Relaxed structures from a DFT study of atomic F adsorbed on Mo(110) precovered with 16.9 Si per nm²

They can include metastable forms and reference structures, such as a clean host or a free molecule. Learned potentials proposed many of the starting structures, and made any amorphous part.

A slab (FMo64Si19), relaxed in rev-vdW-DF2 with the first 32 atoms held:
84
Lattice="10.9074 0 0 -3.6358 10.2836 0 0 0 25" pbc="T T F"
Mo 0 0 6
Mo 2.727 0 6
Mo 5.454 0 6
Mo 8.181 0 6
Mo -0.909 2.571 6
Mo 1.818 2.571 6
Mo 4.545 2.571 6
Mo 7.272 2.571 6
Mo -1.818 5.142 6
Mo 0.909 5.142 6
Mo 3.636 5.142 6
Mo 6.363 5.142 6
Mo -2.727 7.713 6
Mo 0 7.713 6
Mo 2.727 7.713 6
Mo 5.454 7.713 6
Mo 0.909 1.285 8.226
Mo 3.636 1.285 8.226
Mo 6.363 1.285 8.226
Mo 9.089 1.285 8.226
Mo 0 3.856 8.226
Mo 2.727 3.856 8.226
Mo 5.454 3.856 8.226
Mo 8.181 3.856 8.226
Mo -0.909 6.427 8.226
Mo 1.818 6.427 8.226
Mo 4.545 6.427 8.226
Mo 7.272 6.427 8.226
Mo -1.818 8.998 8.226
Mo 0.909 8.998 8.226
Mo 3.636 8.998 8.226
Mo 6.363 8.998 8.226
Mo -0.895 2.556 10.417
Mo 1.819 2.564 10.448
Mo 7.277 2.561 10.418
Mo 0.917 5.141 10.421
Mo 3.643 5.131 10.435
Mo 9.085 5.149 10.436
Mo 2.724 7.71 10.42
Mo 1.815 10.28 10.429
Mo 4.556 10.278 10.418
Mo 4.544 2.566 10.461
Mo 6.377 5.148 10.477
Mo -0.014 7.728 10.458
Mo 5.47 7.706 10.454
Mo 8.18 7.71 10.531
Mo -3.618 10.271 10.482
Mo -0.917 10.278 10.511
Mo 6.385 1.251 12.623
Mo 2.743 3.849 12.649
Mo 8.232 3.836 12.609
Mo 0.009 3.867 12.617
Mo -0.884 6.41 12.648
Mo 1.828 6.425 12.637
Mo 4.546 6.418 12.626
Mo 3.633 8.982 12.621
Mo 6.345 9.001 12.643
Mo 0.914 1.305 12.651
Mo 3.678 1.274 12.726
Mo 9.068 1.296 12.674
Mo 5.516 3.808 12.686
Mo 0.927 8.999 12.661
Mo 7.301 6.386 12.829
Mo -1.781 8.973 12.916
Si 5.309 0.192 14.712
Si 7.127 2.682 14.669
Si 1.255 3.063 14.747
Si 8.89 5.215 14.704
Si 5.547 5.4 14.736
Si -0.179 7.82 14.725
Si 4.799 8.064 14.749
Si 7.781 0.243 14.763
Si 10.356 0.385 14.774
Si 2.038 0.676 14.844
Si 9.639 2.868 14.763
Si 4.029 3.409 14.786
Si 0.441 5.448 14.782
Si 3.004 5.646 14.77
Si 2.256 8.084 14.797
Si 7.295 8.157 14.857
Si 3.882 1.477 16.045
Si -1.774 8.96 16.11
Si 7.233 6.152 16.188
F 3.853 1.479 17.659

A slab (FMo64Si19), relaxed in rev-vdW-DF2 with the first 32 atoms held:
84
Lattice="10.9074 0 0 -3.6358 10.2836 0 0 0 25" pbc="T T F"
Mo 0 0 6
Mo 2.727 0 6
Mo 5.454 0 6
Mo 8.181 0 6
Mo -0.909 2.571 6
Mo 1.818 2.571 6
Mo 4.545 2.571 6
Mo 7.272 2.571 6
Mo -1.818 5.142 6
Mo 0.909 5.142 6
Mo 3.636 5.142 6
Mo 6.363 5.142 6
Mo -2.727 7.713 6
Mo 0 7.713 6
Mo 2.727 7.713 6
Mo 5.454 7.713 6
Mo 0.909 1.285 8.226
Mo 3.636 1.285 8.226
Mo 6.363 1.285 8.226
Mo 9.089 1.285 8.226
Mo 0 3.856 8.226
Mo 2.727 3.856 8.226
Mo 5.454 3.856 8.226
Mo 8.181 3.856 8.226
Mo -0.909 6.427 8.226
Mo 1.818 6.427 8.226
Mo 4.545 6.427 8.226
Mo 7.272 6.427 8.226
Mo -1.818 8.998 8.226
Mo 0.909 8.998 8.226
Mo 3.636 8.998 8.226
Mo 6.363 8.998 8.226
Mo 5.449 0.004 10.435
Mo -0.902 2.563 10.417
Mo 1.832 2.555 10.446
Mo 7.273 2.57 10.429
Mo 0.915 5.149 10.409
Mo 3.647 5.134 10.423
Mo 9.084 5.145 10.435
Mo 2.723 7.704 10.409
Mo 5.474 7.705 10.446
Mo 4.555 10.28 10.417
Mo 4.544 2.547 10.474
Mo 6.385 5.151 10.474
Mo -2.726 7.715 10.534
Mo -0.021 7.727 10.469
Mo -3.615 10.269 10.485
Mo -0.911 10.282 10.534
Mo 6.41 1.228 12.641
Mo 8.251 3.831 12.641
Mo 0.039 3.869 12.594
Mo 2.717 3.864 12.621
Mo 1.821 6.425 12.638
Mo 4.534 6.434 12.621
Mo 3.637 8.957 12.594
Mo 0.894 1.304 12.654
Mo 9.092 1.284 12.666
Mo 5.46 3.852 12.674
Mo -0.9 6.393 12.661
Mo 0.945 9.002 12.661
Mo 6.34 9.006 12.654
Mo 3.672 1.275 12.8
Mo 7.294 6.396 12.8
Mo -1.771 8.965 12.939
Si 6.942 2.804 14.486
Si 7.821 0.124 14.686
Si 5.314 0.214 14.749
Si 9.761 2.868 14.686
Si 1.311 3.074 14.749
Si 3.98 3.305 14.746
Si 8.841 5.202 14.749
Si 5.482 5.43 14.746
Si -0.151 7.82 14.714
Si 4.811 8.023 14.749
Si 10.349 0.395 14.819
Si 2.037 0.675 14.845
Si 0.392 5.443 14.797
Si 2.975 5.609 14.762
Si 2.271 8.1 14.797
Si 7.315 8.139 14.845
F 6.937 2.807 16.116
Si -1.757 8.955 16.079
Si 3.853 1.461 16.215
Si 7.178 6.164 16.215
